Relaxed point defects in Ti5VC4 (C2/m)

Each is one defect in a periodic cell, named by the atoms that it adds and removes. Nearby atoms may have rearranged, and its site needn't be the most stable one. Unless it was free, the lattice is the bulk crystal's, which may come from another functional.

Al in place of one C atom (AlC39Ti50V10, net moment 0.5 μB), relaxed in r2SCAN:
100
Lattice="5.0463 -7.6339 5.8473 5.0463 7.6339 5.8473 -13.1047 0 0.0022" pbc="T T T"
Ti -13.037 0.001 0.017
Ti -9.857 0.002 0.585
C -0.398 -1.519 1.475
Al -7.736 0.002 1.528
C -0.399 1.522 1.475
Ti 1.607 -1.543 2.055
Ti -4.88 0.002 2.084
Ti 1.607 1.545 2.055
C -9.301 -1.438 2.286
C -9.3 1.441 2.286
C -2.795 -3.051 2.39
C -2.81 0.002 2.395
C -2.795 3.055 2.39
V -0.738 -3.057 2.94
V -0.742 0.001 2.935
V -0.739 3.06 2.94
V -7.213 -1.705 3.139
V -7.213 1.707 3.139
C 1.34 -3.052 3.462
C -5.21 -1.531 3.503
C 1.341 0.001 3.486
C -5.21 1.534 3.503
C 1.339 3.054 3.461
Ti -9.619 0.001 3.689
Ti -3.118 -4.568 3.807
Ti -9.672 -3.034 3.76
Ti -3.107 -1.524 3.809
Ti -3.107 1.528 3.809
Ti -9.672 3.035 3.76
Ti -3.118 4.572 3.807
C -1.076 -4.557 4.374
C -7.655 -3.071 4.429
C -1.077 -1.525 4.395
C -7.63 0.001 4.396
C -1.077 1.528 4.394
C -7.655 3.074 4.429
C -1.075 4.559 4.374
Ti -5.756 -5.998 4.77
Ti 0.949 -4.568 4.794
Ti 0.946 -1.525 4.807
Ti -5.613 0.002 4.846
Ti 0.946 1.527 4.807
Ti 0.949 4.57 4.794
Ti -5.756 6.002 4.77
Ti -5.586 -3.082 4.86
Ti -5.587 3.085 4.86
Ti -1.397 -6.007 5.783
Ti 5.011 -4.572 5.85
Ti 5.012 4.575 5.85
Ti -1.398 6.01 5.783
Ti -1.47 -3.036 5.859
Ti 5.042 -1.515 5.88
Ti -1.469 0.002 5.869
Ti 5.043 1.518 5.881
Ti -1.471 3.039 5.859
Ti 2.652 -6.108 6.896
Ti -3.869 -4.663 6.857
Ti 2.644 -3.041 6.909
Ti -3.892 -1.538 6.867
Ti 2.627 0.002 6.929
Ti -3.892 1.54 6.867
Ti 2.645 3.045 6.909
Ti -3.87 4.665 6.858
Ti 2.653 6.112 6.896
C -1.86 -4.597 7.327
C 4.653 -3.048 7.328
C -1.883 -1.53 7.319
C 4.644 0.001 7.326
C -1.883 1.533 7.319
C 4.654 3.05 7.328
C -1.86 4.6 7.327
Ti 0.157 -4.592 7.919
Ti 6.687 -3.061 7.881
Ti 0.138 -1.511 7.937
Ti 6.687 0.001 7.894
Ti 0.138 1.514 7.936
Ti 6.687 3.062 7.881
Ti 0.157 4.596 7.919
C -4.31 -3.082 8.184
C -4.319 0.001 8.207
C -4.31 3.084 8.184
C 2.234 -1.514 8.274
C 2.234 1.518 8.274
V -2.255 -3.067 8.728
V -2.256 3.07 8.728
V 4.316 -1.525 8.767
V -2.281 0.002 8.762
V 4.316 1.527 8.768
C -0.17 -3.074 9.288
C 6.374 -1.529 9.297
C 6.374 1.531 9.297
C -0.17 3.078 9.288
C -0.182 0.002 9.425
Ti -4.642 -1.543 9.607
Ti -4.643 1.545 9.607
Ti 1.933 0.002 9.728
C -2.674 -1.531 10.209
C -2.674 1.533 10.209
C 3.969 0.001 10.275
Ti 5.977 0.001 10.653
